Relaxed structures from a DFT study of interstitial H in amorphous In-Ga-Zn oxide (In:Ga:Zn = 2:1:3)

They can include metastable forms and reference structures, such as a clean host or a free molecule. Learned potentials proposed many of the starting structures, and made any amorphous part.

A periodic cell (Ga12HIn24O90Zn36, charge -1), relaxed in r2SCAN:
163
Lattice="12.5641 0 0 0 12.5641 0 0 0 12.5641" pbc="T T T"
In 9.704 1.542 0.084
Zn 7.891 8.335 0.051
O 8.508 10.209 0.116
O 2.761 2.076 0.302
O 3.776 4.943 0.364
O 0.92 6.943 0.415
Zn 4.121 9.848 0.383
O 10.318 5.6 0.561
In 0.316 8.916 0.694
O 0.641 0.327 0.834
O 5.776 2.302 0.826
O 6.562 5.643 0.758
Zn 2.708 6.452 0.822
O 3.892 11.97 0.819
Ga 0.892 2.163 0.888
O 4 7.96 0.933
O 11.504 2.499 1.125
Zn 1.955 11.57 1.143
O 8.646 3.15 1.152
Ga 11.579 12.292 1.442
O 11.671 10.425 1.65
In 5.247 4.217 1.661
O 9.787 0.23 1.811
Zn 8.811 11.123 1.836
O 6.907 11.741 1.83
O 7.528 8.315 1.97
Zn 6.589 1.129 2.076
Ga 10.513 6.099 2.315
O 11.316 7.81 2.313
Zn 6.605 9.855 2.555
O 1.561 8.787 2.656
O 4.655 9.957 2.711
Zn 4.202 11.942 2.711
O 1.149 2.668 2.808
O 2.428 6.057 2.813
Zn 11.78 3.332 2.862
Ga 8.469 3.557 2.99
O 8.97 5.525 3.045
In 7.159 6.584 3.014
O 11.962 5.249 3.087
O 5.101 6.331 3.136
In 0.612 6.95 3.139
In 3.743 7.904 3.051
Ga 10.922 9.449 3.08
O 2.251 11.786 3.095
O 6.731 4.234 3.247
O 11.863 0.247 3.43
O 7.863 1.71 3.428
Zn 2.233 4.218 3.396
O 9.255 10.062 3.446
Zn 9.954 1.153 3.546
O 4.095 3.532 3.506
O 5.303 0.59 3.707
O 10.134 3.082 3.911
In 1.165 0.806 4.157
In 1.587 10.081 4.31
Ga 4.542 2.05 4.55
Zn 5.311 4.866 4.479
O 11.941 9.991 4.541
In 7.37 0.009 4.582
O 6.798 10.535 4.563
Zn 4.845 10.23 4.675
O 7.112 7.815 4.816
O 3.354 8.908 4.937
Ga 8.384 9.18 4.922
O 9.427 0.015 5.032
O 9.899 7.884 5.018
Zn 11.196 11.766 5.068
O 0.316 7.385 5.165
O 2.898 1.546 5.294
O 1.629 4.837 5.366
O 1.355 11.65 5.623
O 7.877 5.287 5.715
O 0.038 2.254 5.811
O 5.779 2.521 5.83
Zn 10.849 3.229 5.792
Ga 9.382 6.345 5.913
Zn 11.523 8.586 5.904
Ga 0.129 5.775 5.971
O 5 5.646 6.129
Zn 1.781 2.984 6.182
O 10.914 5.247 6.242
In 7.594 3.421 6.401
O 4.474 11.102 6.372
Zn 3.17 5.514 6.503
O 8.492 10.011 6.608
O 7.298 0.091 6.677
In 6.535 6.937 6.703
Zn 3.042 12.503 6.673
O 9.418 2.556 6.908
Zn 9.394 0.482 7.027
O 11.317 12.339 6.962
In 6.568 10.705 7.115
In 3.675 9.213 7.165
O 1.592 9.29 7.279
Zn 6.063 1.274 7.44
O 8.606 7.231 7.386
O 5.695 8.759 7.479
In 0.333 11.032 7.539
Zn 12.381 1.371 7.586
O 2.848 3.823 7.564
O 11.44 9.359 7.635
O 0.399 6.22 7.788
O 3.133 7.059 7.807
O 1.56 0.266 7.891
O 4.376 0.723 8.104
Ga 1.4 7.702 8.195
O 6.983 2.792 8.338
In 9.389 9.207 8.315
O 12.144 3.669 8.607
In 11.131 5.536 8.809
O 6.27 6.002 8.761
In 3.9 2.519 8.901
Zn 1.388 4.253 8.858
O 9.265 0.752 9.04
O 9.155 4.84 9.019
O 3.799 10.057 9.2
O 6.461 11.303 9.157
In 9.05 2.779 9.319
O 10.415 7.528 9.422
Zn 6.45 4.234 9.529
In 4.137 6.116 9.461
In 8.205 6.711 9.466
O 12.191 1.095 9.555
O 7.713 8.732 9.595
O 0.222 10.808 9.694
Zn 4.639 11.977 9.695
Zn 1.488 0.636 9.797
Zn 11.828 9.018 9.777
O 9.735 10.753 9.822
O 2.127 2.533 9.938
Zn 8.127 12.007 9.883
O 1.14 8.179 9.959
In 5.742 9.231 9.969
Zn 11.01 12.262 9.996
O 4.576 4.096 10.06
O 2.222 5.425 10.214
Zn 12.151 2.8 10.407
In 2.094 10.179 10.419
O 4.67 7.568 10.74
O 2.84 12.232 10.745
O 11.766 5.611 10.832
O 4.988 1.28 10.871
O 7.437 3.443 11.031
O 10.264 2.929 11.133
Zn 0.881 6.534 11.087
Zn 10.546 7.023 11.543
In 2.765 3.776 11.557
O 8.551 6.724 11.561
O 5.344 10.578 11.592
O 7.751 0.566 11.723
Ga 6.502 1.971 11.713
O 11.351 8.83 11.77
Zn 10.178 10.424 11.771
O 10.81 12.308 12.048
Ga 3.681 0.695 12.101
O 0.672 3.466 12.052
H 6.372 8.428 12.088
Zn 11.476 4.246 12.409
Zn 6.879 11.385 12.408
In 8.325 4.827 12.506
Zn 5.457 7.05 12.502
O 1.985 9.996 12.512

A periodic cell (Ga12HIn24O90Zn36, charge -1), relaxed in HSE06:
163
Lattice="12.5641 0 0 0 12.5641 0 0 0 12.5641" pbc="T T T"
In 9.713 1.547 0.086
Zn 7.901 8.336 0.066
O 8.521 10.206 0.124
O 2.745 2.057 0.28
O 3.735 4.896 0.407
O 0.938 6.964 0.417
Zn 4.11 9.848 0.372
O 10.296 5.594 0.554
O 6.543 5.627 0.736
In 0.321 8.921 0.689
O 0.629 0.328 0.839
O 5.79 2.3 0.83
Zn 2.717 6.448 0.848
O 3.883 11.968 0.811
Ga 0.884 2.16 0.882
O 3.997 7.965 0.947
O 11.502 2.5 1.118
O 8.646 3.153 1.141
Zn 1.95 11.578 1.136
Ga 11.578 12.292 1.451
In 5.257 4.204 1.648
O 11.671 10.424 1.647
O 9.794 0.234 1.806
Zn 8.82 11.123 1.842
O 6.917 11.732 1.841
O 7.511 8.305 1.976
Zn 6.591 1.122 2.085
Ga 10.512 6.095 2.301
O 11.312 7.805 2.318
Zn 6.605 9.852 2.58
O 1.546 8.792 2.658
O 4.656 9.959 2.739
Zn 4.201 11.936 2.702
O 1.153 2.665 2.801
O 2.423 6.078 2.837
Zn 11.782 3.334 2.853
Ga 8.466 3.561 2.977
O 11.972 5.255 3.046
O 8.964 5.528 3.024
In 7.165 6.59 3.031
O 5.111 6.367 3.145
In 0.605 6.957 3.142
In 3.74 7.917 3.058
Ga 10.927 9.445 3.076
O 2.249 11.789 3.092
O 6.731 4.246 3.228
O 11.869 0.254 3.433
O 7.858 1.71 3.438
Zn 2.24 4.225 3.387
O 9.256 10.04 3.445
Zn 9.942 1.155 3.546
O 4.102 3.535 3.507
O 5.298 0.589 3.707
O 10.132 3.084 3.895
In 1.171 0.799 4.144
In 1.587 10.089 4.296
Ga 4.548 2.053 4.545
Zn 5.3 4.887 4.459
O 11.943 9.986 4.532
In 7.367 0.008 4.59
O 6.806 10.539 4.576
Zn 4.855 10.21 4.7
O 7.13 7.808 4.827
O 3.337 8.915 4.936
Ga 8.395 9.172 4.936
O 9.421 0.007 5.023
O 9.897 7.88 5.043
Zn 11.201 11.767 5.061
O 0.309 7.375 5.159
O 2.896 1.547 5.278
O 1.628 4.842 5.376
O 1.342 11.646 5.608
O 7.887 5.278 5.718
O 0.032 2.257 5.821
O 5.794 2.514 5.818
Zn 10.839 3.24 5.785
Ga 9.382 6.341 5.929
Zn 11.529 8.587 5.901
Ga 0.132 5.779 5.985
O 5.011 5.644 6.126
Zn 1.779 2.989 6.164
O 10.919 5.249 6.227
In 7.59 3.426 6.402
O 4.472 11.095 6.389
Zn 3.183 5.507 6.521
O 8.487 9.995 6.624
O 7.288 0.073 6.673
In 6.536 6.934 6.705
Zn 3.044 12.504 6.661
O 9.403 2.558 6.889
Zn 9.395 0.489 7.017
O 11.316 12.311 6.958
In 6.571 10.692 7.123
In 3.676 9.216 7.176
O 1.605 9.286 7.293
Zn 6.07 1.277 7.432
O 8.596 7.218 7.394
O 5.685 8.756 7.437
In 0.334 11.014 7.537
Zn 12.392 1.328 7.56
O 2.839 3.816 7.565
O 11.439 9.353 7.641
O 0.384 6.244 7.792
O 3.138 7.048 7.83
O 1.564 0.234 7.881
O 4.379 0.752 8.106
Ga 1.409 7.7 8.204
O 6.99 2.801 8.33
In 9.39 9.2 8.321
O 12.151 3.71 8.633
In 11.135 5.548 8.84
O 6.272 6 8.767
In 3.887 2.532 8.899
Zn 1.398 4.264 8.872
O 9.258 0.771 9.034
O 9.167 4.843 9.035
O 3.806 10.04 9.212
O 6.459 11.299 9.152
In 9.043 2.79 9.322
O 10.404 7.532 9.423
O 12.195 1.093 9.529
Zn 6.442 4.227 9.529
In 4.145 6.12 9.481
In 8.199 6.712 9.465
O 7.696 8.726 9.569
O 0.242 10.806 9.682
Zn 4.641 11.983 9.681
Zn 1.492 0.631 9.778
Zn 11.835 9.023 9.779
O 9.733 10.754 9.814
O 2.132 2.531 9.941
Zn 8.128 12.016 9.876
O 4.568 4.097 10.049
O 1.145 8.185 9.958
In 5.746 9.237 9.988
Zn 10.994 12.283 9.993
O 2.237 5.427 10.235
Zn 12.145 2.789 10.393
In 2.096 10.181 10.411
O 4.694 7.565 10.742
O 2.845 12.226 10.732
O 11.769 5.634 10.847
O 4.996 1.273 10.883
O 7.434 3.442 11.034
O 10.263 2.914 11.124
Zn 0.89 6.544 11.094
Zn 10.537 7.03 11.543
In 2.749 3.767 11.564
O 8.542 6.72 11.555
O 5.356 10.572 11.601
O 7.754 0.565 11.725
Ga 6.508 1.966 11.719
O 11.357 8.836 11.772
Zn 10.181 10.434 11.766
O 0.663 3.455 12.045
O 10.803 12.321 12.042
Ga 3.68 0.686 12.088
H 6.377 8.455 12.092
Zn 11.464 4.245 12.396
Zn 6.89 11.381 12.422
In 8.309 4.832 12.508
Zn 5.467 7.074 12.521
O 1.977 10.002 12.498

A periodic cell (Ga12HIn24O90Zn36, charge -1), relaxed in r2SCAN:
163
Lattice="12.5641 0 0 0 12.5641 0 0 0 12.5641" pbc="T T T"
In 9.693 1.525 0.083
Zn 5.51 7.115 0.225
O 2.694 2.095 0.299
O 3.769 4.923 0.397
O 10.242 5.667 0.436
O 0.888 6.946 0.431
Zn 3.978 9.854 0.597
In 0.294 8.931 0.682
O 0.527 0.364 0.788
O 5.742 2.275 0.848
O 6.592 5.603 0.8
H 9.333 9.77 0.784
Ga 0.838 2.203 0.884
Zn 2.656 6.393 0.853
O 3.84 12.099 0.92
O 3.905 7.921 0.957
O 11.462 2.549 1.116
O 8.641 3.179 1.117
Zn 1.907 11.671 1.128
O 6.976 8.303 1.464
In 5.224 4.16 1.664
Ga 11.633 12.306 1.685
O 9.834 0.214 1.828
O 11.793 10.458 1.75
Zn 8.881 11.098 1.769
O 7.022 11.696 1.753
Zn 6.587 1.082 2.069
Ga 10.501 6.114 2.204
O 11.315 7.816 2.247
Zn 6.498 9.897 2.467
O 1.537 8.764 2.665
O 4.555 9.963 2.718
O 1.109 2.667 2.827
O 2.402 6.017 2.84
In 7.138 6.59 2.814
Zn 4.101 11.91 2.837
Zn 11.74 3.324 2.879
Ga 8.449 3.555 2.954
O 11.927 5.244 2.966
O 8.958 5.567 2.953
O 5.09 6.346 3.096
In 0.584 6.925 3.115
In 3.676 7.881 3.09
Ga 10.953 9.421 3.09
O 2.148 11.826 3.098
O 6.722 4.216 3.219
O 9.24 9.951 3.343
O 7.861 1.668 3.412
O 11.842 0.297 3.53
O 4.098 3.504 3.518
Zn 2.225 4.187 3.45
Zn 9.877 1.157 3.589
O 5.315 0.558 3.688
O 10.093 3.096 3.935
In 1.159 0.847 4.239
In 1.588 10.091 4.297
Zn 5.314 4.879 4.421
O 6.831 10.481 4.398
Ga 4.582 2.03 4.556
O 7.246 7.734 4.592
O 11.932 9.993 4.562
In 7.32 12.534 4.632
Ga 8.407 9.159 4.841
Zn 4.987 9.997 4.844
O 3.305 8.909 4.937
O 9.984 7.866 4.956
O 9.397 12.541 5.046
O 0.351 7.345 5.149
Zn 11.17 11.741 5.121
O 2.932 1.557 5.312
O 1.684 4.823 5.418
O 7.939 5.202 5.628
O 1.352 11.647 5.636
O 0.073 2.259 5.817
O 5.881 2.387 5.808
Zn 10.862 3.207 5.818
Ga 9.434 6.297 5.775
Zn 11.586 8.548 5.895
Ga 0.196 5.765 6.017
O 5.03 5.608 6.084
O 10.966 5.223 6.23
Zn 1.826 2.982 6.251
In 7.63 3.379 6.406
O 4.483 11.127 6.422
In 6.593 6.896 6.546
O 8.559 9.999 6.497
Zn 3.24 5.531 6.622
O 5.661 8.774 6.723
Zn 3.086 12.507 6.675
O 7.303 12.518 6.727
O 9.45 2.496 6.961
O 11.315 12.324 6.997
Zn 9.368 0.401 7.075
O 8.644 7.165 7.241
In 3.696 9.229 7.209
O 1.638 9.289 7.325
In 6.659 10.555 7.283
Zn 6.103 1.187 7.473
In 0.391 11.049 7.537
Zn 12.388 1.377 7.585
O 2.877 3.846 7.62
O 11.549 9.312 7.63
O 0.438 6.239 7.828
O 1.587 0.333 7.865
O 3.201 7.085 7.947
O 4.372 0.789 8.116
In 9.479 9.142 8.16
O 6.992 2.757 8.337
Ga 1.423 7.726 8.272
O 12.192 3.711 8.598
O 6.257 6.015 8.655
In 11.082 5.52 8.772
Zn 1.424 4.355 8.895
In 3.924 2.562 8.977
O 9.101 4.817 9.04
O 7.471 8.782 8.978
O 9.188 0.637 9.1
O 6.407 11.374 9.224
In 9.034 2.717 9.328
In 8.146 6.768 9.349
O 3.926 9.95 9.263
O 10.299 7.49 9.37
O 12.173 1.112 9.541
Zn 6.465 4.258 9.455
In 4.261 6.247 9.642
Zn 4.573 12.014 9.613
O 9.981 10.563 9.714
O 0.389 10.906 9.679
Zn 1.472 0.62 9.787
Zn 11.798 9.254 9.821
O 2.112 2.566 9.96
O 1.121 8.236 10.016
Zn 10.951 12.299 9.967
O 4.612 4.17 10.1
Zn 8.18 11.817 10.057
O 2.288 5.524 10.284
In 5.962 9.427 10.264
Zn 12.177 2.822 10.382
In 2.189 10.176 10.458
O 2.877 12.256 10.732
O 11.745 5.642 10.786
O 4.955 1.362 10.884
O 5.224 7.542 10.921
O 7.412 3.498 11.014
O 10.263 2.913 11.106
Zn 0.841 6.568 11.096
Zn 10.51 7.077 11.428
O 8.422 6.89 11.478
O 7.826 10.217 11.463
In 2.74 3.803 11.574
Ga 6.478 2.044 11.723
O 7.693 0.646 11.805
O 11.318 8.867 11.754
Zn 9.971 10.404 11.788
O 5.132 10.552 11.798
O 10.562 12.261 11.915
O 0.637 3.519 12.05
Ga 3.677 0.735 12.123
Zn 11.419 4.264 12.361
In 8.308 4.867 12.427
Zn 6.67 11.539 12.403
Zn 8.089 8.562 12.48
O 1.955 10.05 12.55

A periodic cell (Ga12HIn24O90Zn36, charge -1), relaxed in HSE06:
163
Lattice="12.5641 0 0 0 12.5641 0 0 0 12.5641" pbc="T T T"
In 9.707 1.53 0.083
Zn 5.516 7.138 0.237
O 2.671 2.072 0.282
O 3.734 4.88 0.432
O 10.226 5.657 0.428
O 0.902 6.968 0.432
Zn 3.969 9.849 0.602
In 0.297 8.936 0.681
O 0.502 0.358 0.797
O 6.574 5.601 0.803
H 9.348 9.756 0.787
Ga 0.824 2.197 0.881
O 5.75 2.285 0.856
Zn 2.661 6.388 0.877
O 3.833 12.098 0.9
O 3.902 7.917 0.979
O 11.458 2.549 1.11
O 8.642 3.176 1.108
Zn 1.903 11.683 1.116
O 6.974 8.298 1.468
In 5.226 4.157 1.665
O 9.86 0.211 1.823
O 11.789 10.454 1.753
Zn 8.893 11.101 1.779
O 7.032 11.688 1.756
Ga 11.653 12.302 1.751
Zn 6.587 1.078 2.072
Ga 10.497 6.11 2.188
O 11.308 7.81 2.25
Zn 6.495 9.896 2.48
O 1.524 8.766 2.671
O 4.554 9.97 2.726
O 1.108 2.662 2.825
In 7.132 6.597 2.82
Zn 4.098 11.919 2.815
Zn 11.739 3.334 2.865
Ga 8.445 3.56 2.941
O 11.927 5.252 2.94
O 8.941 5.572 2.912
O 2.39 6.032 2.859
O 5.092 6.37 3.109
In 0.574 6.931 3.116
In 3.667 7.886 3.099
Ga 10.949 9.412 3.087
O 2.142 11.836 3.093
O 6.721 4.218 3.212
O 9.238 9.936 3.348
O 7.857 1.66 3.415
O 4.104 3.51 3.525
Zn 2.228 4.191 3.451
O 11.851 0.305 3.561
Zn 9.86 1.16 3.589
O 5.311 0.559 3.691
O 10.088 3.099 3.919
In 1.17 0.848 4.244
In 1.589 10.1 4.282
Zn 5.31 4.895 4.416
O 6.832 10.483 4.409
Ga 4.592 2.035 4.554
O 7.245 7.732 4.599
O 11.932 9.987 4.55
In 7.319 12.526 4.628
O 3.298 8.917 4.928
Ga 8.411 9.148 4.852
Zn 4.983 10 4.851
O 9.975 7.86 4.977
O 9.389 12.531 5.038
O 0.342 7.329 5.141
Zn 11.167 11.731 5.126
O 2.938 1.559 5.302
O 1.689 4.824 5.432
O 7.955 5.197 5.628
O 1.343 11.639 5.622
O 0.076 2.26 5.822
O 5.893 2.404 5.799
Zn 10.859 3.218 5.81
Ga 9.437 6.295 5.8
Zn 11.592 8.546 5.886
Ga 0.204 5.765 6.03
O 5.048 5.61 6.091
Zn 1.832 2.986 6.247
O 10.975 5.226 6.223
In 7.633 3.389 6.407
O 4.478 11.115 6.435
O 8.549 9.98 6.512
Zn 3.262 5.519 6.647
In 6.593 6.902 6.553
O 5.661 8.774 6.743
Zn 3.094 12.509 6.665
O 7.283 12.511 6.711
O 9.443 2.498 6.942
O 11.314 12.294 7
Zn 9.361 0.409 7.058
O 8.625 7.159 7.248
In 3.702 9.228 7.216
O 1.655 9.28 7.324
In 6.661 10.554 7.279
Zn 6.109 1.207 7.461
In 0.402 11.029 7.527
Zn 12.4 1.333 7.558
O 2.877 3.836 7.632
O 11.552 9.305 7.626
O 1.595 0.309 7.849
O 0.437 6.255 7.83
O 3.211 7.078 7.97
O 4.383 0.811 8.117
In 9.482 9.135 8.168
O 7.008 2.772 8.329
Ga 1.435 7.726 8.278
O 12.204 3.744 8.619
O 6.264 6.021 8.675
In 11.094 5.526 8.798
Zn 1.439 4.363 8.911
In 3.909 2.558 8.995
O 9.119 4.817 9.043
O 7.485 8.771 9.002
O 9.157 0.656 9.081
O 6.406 11.358 9.216
In 9.03 2.731 9.326
O 3.932 9.941 9.265
In 8.152 6.764 9.354
O 10.287 7.477 9.361
O 12.175 1.103 9.51
Zn 6.46 4.256 9.458
Zn 4.568 12.003 9.58
In 4.269 6.245 9.658
O 10.012 10.553 9.689
O 0.44 10.905 9.658
Zn 1.465 0.587 9.769
Zn 11.81 9.292 9.821
Zn 10.899 12.337 9.925
O 2.111 2.554 9.972
O 1.134 8.243 10.014
O 4.606 4.17 10.088
Zn 8.156 11.854 10.082
O 2.302 5.521 10.308
In 5.972 9.421 10.263
Zn 12.182 2.803 10.365
In 2.207 10.164 10.457
O 2.891 12.244 10.716
O 11.752 5.664 10.798
O 4.951 1.381 10.893
O 5.214 7.547 10.926
O 7.408 3.511 11.026
O 10.268 2.896 11.09
Zn 0.853 6.583 11.1
Zn 10.505 7.086 11.422
O 8.419 6.891 11.482
O 7.843 10.227 11.462
In 2.721 3.792 11.585
Ga 6.473 2.056 11.73
O 7.669 0.651 11.803
O 11.33 8.874 11.752
Zn 9.98 10.416 11.76
O 5.151 10.513 11.812
O 10.491 12.289 11.854
O 0.627 3.505 12.046
Ga 3.669 0.732 12.102
Zn 11.408 4.261 12.336
In 8.29 4.878 12.445
Zn 6.673 11.528 12.409
Zn 8.098 8.573 12.491
O 1.95 10.052 12.543

A periodic cell (Ga12HIn24O90Zn36, charge -1), relaxed in r2SCAN:
163
Lattice="12.5641 0 0 0 12.5641 0 0 0 12.5641" pbc="T T T"
Zn 6.894 11.526 0.005
In 9.696 1.584 0.094
O 9.072 7.643 0.062
Zn 5.484 7.114 0.216
O 8.569 10.442 0.223
O 2.774 2.009 0.31
O 3.717 4.893 0.438
O 10.333 5.468 0.502
O 0.882 6.949 0.466
Zn 4.17 9.795 0.512
O 6.614 5.626 0.745
In 0.358 8.955 0.737
O 4.006 11.91 0.745
O 0.664 0.292 0.843
O 5.733 2.293 0.779
H 9.437 8.103 0.83
Ga 0.904 2.13 0.891
Zn 2.649 6.393 0.887
O 3.89 7.922 1
O 11.522 2.44 1.123
O 8.592 3.198 1.067
Zn 2.011 11.578 1.152
Ga 11.572 12.329 1.446
O 6.826 8.324 1.554
In 5.264 4.224 1.658
O 11.621 10.446 1.676
O 9.79 0.284 1.839
Zn 8.823 11.2 1.976
O 6.91 11.822 2.026
Zn 6.591 1.27 2.111
Ga 10.498 6.056 2.221
O 11.259 7.799 2.306
Zn 6.534 9.894 2.572
O 1.497 8.803 2.678
Zn 4.222 11.994 2.683
O 1.161 2.681 2.798
Zn 11.786 3.336 2.824
In 7.152 6.675 2.847
O 4.56 9.995 2.751
Ga 8.475 3.617 2.906
O 2.387 6.087 2.891
O 11.942 5.248 3.048
O 8.929 5.595 2.982
O 5.112 6.297 3.055
In 3.738 7.854 3.119
Ga 10.887 9.438 3.089
O 2.275 11.829 3.091
O 6.732 4.208 3.232
In 0.551 6.962 3.17
O 11.868 0.275 3.438
Zn 2.231 4.236 3.432
O 9.121 9.821 3.369
O 7.874 1.753 3.465
O 4.083 3.564 3.505
Zn 9.93 1.19 3.589
O 5.277 0.643 3.715
O 10.129 3.129 3.865
In 1.168 0.848 4.146
In 1.57 10.098 4.293
Zn 5.372 4.891 4.465
In 7.332 12.539 4.5
Ga 4.518 2.102 4.554
O 11.884 9.97 4.558
O 6.756 10.493 4.619
Zn 4.787 10.237 4.691
O 7.094 7.79 4.76
O 9.394 12.443 4.944
O 3.323 8.888 4.97
Ga 8.36 9.13 5.012
Zn 11.232 11.785 5.046
O 0.284 7.4 5.2
O 9.861 7.873 5.205
O 2.884 1.564 5.304
O 1.625 4.847 5.418
O 1.327 11.641 5.61
O 0.045 2.253 5.795
O 5.755 2.625 5.808
Zn 10.863 3.244 5.754
O 7.876 5.31 5.774
Ga 0.136 5.792 6.019
O 4.928 5.816 6.004
Zn 11.509 8.601 5.983
Ga 9.374 6.333 6.099
Zn 1.772 3 6.221
In 7.663 3.394 6.342
O 10.93 5.236 6.279
O 4.438 11.066 6.418
O 7.261 0.085 6.615
Zn 3.185 5.524 6.574
Zn 3.01 12.504 6.631
In 6.526 6.908 6.735
O 8.45 9.937 6.732
O 9.44 2.434 6.783
O 11.305 12.317 6.934
Zn 9.365 0.4 6.973
In 6.545 10.729 7.107
In 3.682 9.165 7.192
Zn 6.046 1.327 7.337
O 1.602 9.285 7.34
Zn 12.363 1.364 7.558
O 2.877 3.829 7.591
O 8.522 7.197 7.586
O 5.725 8.758 7.585
In 0.317 11.023 7.552
O 11.406 9.327 7.745
O 0.411 6.232 7.836
O 1.553 0.257 7.87
O 3.176 7.064 7.93
O 4.369 0.749 8.024
O 6.995 2.774 8.261
Ga 1.426 7.693 8.259
In 9.313 9.086 8.48
O 12.23 3.651 8.608
O 6.191 5.951 8.729
O 9.217 4.71 8.762
In 11.15 5.482 8.845
In 3.914 2.516 8.915
Zn 1.439 4.279 8.906
O 9.225 0.675 9.007
O 6.416 11.235 9.213
In 9.041 2.71 9.295
O 3.817 10.027 9.28
O 12.159 1.051 9.511
Zn 6.444 4.179 9.484
O 10.368 7.462 9.548
Zn 4.568 12.007 9.519
In 4.205 6.124 9.623
In 8.178 6.453 9.715
O 0.252 10.847 9.696
Zn 1.458 0.599 9.777
Zn 11.852 9.049 9.775
In 5.726 9.201 9.925
O 9.676 10.698 9.893
Zn 8.095 11.978 9.949
O 2.146 2.491 9.954
O 1.174 8.184 10.013
Zn 10.939 12.259 10.001
O 4.595 4.044 10.142
O 7.715 8.546 10.08
O 2.274 5.434 10.28
Zn 12.179 2.744 10.379
In 2.074 10.17 10.464
O 2.858 12.202 10.703
O 4.991 1.196 10.819
O 11.815 5.621 10.841
O 7.457 3.284 10.906
O 4.923 7.515 10.93
O 10.298 2.89 11.081
Zn 0.914 6.543 11.139
In 2.786 3.729 11.586
Zn 10.637 7.086 11.572
O 7.72 0.541 11.736
Ga 6.475 1.941 11.675
O 11.504 8.945 11.744
Zn 10.236 10.443 11.862
O 0.694 3.414 12.044
O 5.8 10.043 11.952
Ga 3.686 0.663 12.062
O 10.82 12.363 12.053
Zn 7.597 8.84 12.232
In 8.328 4.9 12.275
Zn 11.506 4.194 12.354
O 2.049 10.003 12.553

A periodic cell (Ga12HIn24O90Zn36, charge -1), relaxed in HSE06:
163
Lattice="12.5641 0 0 0 12.5641 0 0 0 12.5641" pbc="T T T"
Zn 6.902 11.511 0.008
In 9.71 1.595 0.102
O 9.118 7.67 0.12
Zn 5.48 7.123 0.235
O 8.582 10.441 0.219
O 2.762 2 0.292
O 3.694 4.859 0.469
O 10.304 5.448 0.495
O 0.897 6.969 0.462
Zn 4.167 9.796 0.512
O 6.6 5.615 0.745
In 0.364 8.96 0.733
O 3.991 11.915 0.743
O 0.654 0.297 0.846
O 5.743 2.288 0.783
H 9.499 8.188 0.833
Ga 0.897 2.132 0.887
Zn 2.652 6.387 0.91
O 3.882 7.924 1.017
O 11.522 2.44 1.118
O 8.587 3.193 1.053
Zn 2.006 11.587 1.145
O 6.82 8.316 1.545
Ga 11.575 12.332 1.459
In 5.273 4.209 1.648
O 11.624 10.449 1.674
O 9.8 0.284 1.833
Zn 8.831 11.199 1.974
O 6.916 11.807 2.022
Zn 6.588 1.251 2.116
Ga 10.48 6.067 2.196
O 11.255 7.8 2.31
Zn 6.529 9.888 2.572
O 1.475 8.805 2.684
Zn 4.214 11.988 2.679
O 1.16 2.679 2.795
Zn 11.783 3.349 2.811
In 7.148 6.683 2.841
O 4.56 9.995 2.764
Ga 8.469 3.62 2.888
O 2.375 6.102 2.908
O 11.934 5.262 3.004
O 8.913 5.602 2.959
O 5.115 6.324 3.067
In 3.728 7.859 3.124
Ga 10.894 9.44 3.085
O 2.267 11.829 3.09
O 6.727 4.202 3.22
In 0.536 6.964 3.173
O 11.874 0.279 3.443
Zn 2.238 4.239 3.426
O 9.13 9.818 3.375
O 7.868 1.74 3.464
O 4.089 3.565 3.509
Zn 9.913 1.192 3.585
O 5.273 0.635 3.716
O 10.121 3.131 3.841
In 1.171 0.843 4.136
In 1.572 10.102 4.283
Zn 5.367 4.907 4.45
Ga 4.526 2.1 4.55
In 7.33 12.54 4.514
O 11.886 9.968 4.552
O 6.764 10.497 4.622
Zn 4.804 10.212 4.707
O 7.1 7.785 4.761
O 9.388 12.441 4.939
O 3.317 8.89 4.964
Ga 8.364 9.122 5.018
Zn 11.229 11.783 5.039
O 0.273 7.388 5.194
O 9.854 7.87 5.231
O 2.884 1.563 5.288
O 1.623 4.853 5.432
O 1.325 11.633 5.598
Zn 10.85 3.255 5.74
O 0.039 2.256 5.799
O 5.775 2.603 5.797
O 7.881 5.307 5.79
Ga 0.136 5.795 6.035
O 4.947 5.793 6.022
Zn 11.509 8.602 5.978
Ga 9.373 6.329 6.119
Zn 1.771 3.003 6.206
O 10.931 5.239 6.264
In 7.655 3.403 6.352
O 4.442 11.051 6.431
O 7.251 0.062 6.617
Zn 3.199 5.515 6.589
Zn 3.015 12.503 6.62
O 9.421 2.435 6.744
In 6.529 6.903 6.743
O 8.436 9.913 6.746
O 11.306 12.29 6.932
Zn 9.366 0.414 6.964
In 6.546 10.713 7.115
In 3.686 9.164 7.205
Zn 6.056 1.324 7.337
O 1.618 9.28 7.342
Zn 12.372 1.324 7.531
In 0.326 11.009 7.548
O 2.869 3.816 7.594
O 8.514 7.188 7.601
O 5.718 8.75 7.576
O 11.412 9.326 7.748
O 0.392 6.258 7.84
O 1.56 0.238 7.856
O 3.178 7.055 7.945
O 4.376 0.766 8.032
O 6.998 2.782 8.255
Ga 1.434 7.694 8.262
In 9.319 9.076 8.483
O 12.24 3.694 8.636
O 6.191 5.952 8.743
O 9.235 4.706 8.768
In 3.893 2.514 8.919
Zn 1.453 4.288 8.92
In 11.151 5.492 8.877
O 9.214 0.703 9.005
O 6.415 11.222 9.206
In 9.024 2.726 9.319
O 3.826 10.01 9.293
O 12.163 1.051 9.485
Zn 6.429 4.171 9.486
Zn 4.573 12.006 9.516
In 4.213 6.125 9.635
O 10.36 7.468 9.55
In 8.173 6.448 9.729
O 0.292 10.849 9.678
Zn 1.456 0.581 9.761
Zn 11.865 9.068 9.776
In 5.729 9.196 9.94
O 9.676 10.704 9.874
Zn 8.092 11.985 9.94
O 2.144 2.484 9.964
O 1.183 8.192 10.008
Zn 10.904 12.304 9.99
O 4.579 4.039 10.127
O 7.711 8.544 10.089
O 2.289 5.437 10.299
Zn 12.181 2.735 10.365
In 2.085 10.166 10.463
O 2.863 12.195 10.695
O 4.992 1.19 10.83
O 7.446 3.271 10.905
O 11.816 5.649 10.857
O 4.932 7.508 10.934
O 10.302 2.875 11.077
Zn 0.922 6.557 11.138
In 2.774 3.726 11.591
Zn 10.631 7.104 11.575
O 7.713 0.529 11.729
Ga 6.477 1.927 11.682
O 11.518 8.966 11.742
Zn 10.245 10.467 11.847
O 0.688 3.412 12.042
O 5.794 10.04 11.95
O 10.814 12.384 12.042
Ga 3.68 0.659 12.051
Zn 7.631 8.831 12.228
Zn 11.497 4.199 12.337
In 8.31 4.905 12.266
O 2.045 10.006 12.545
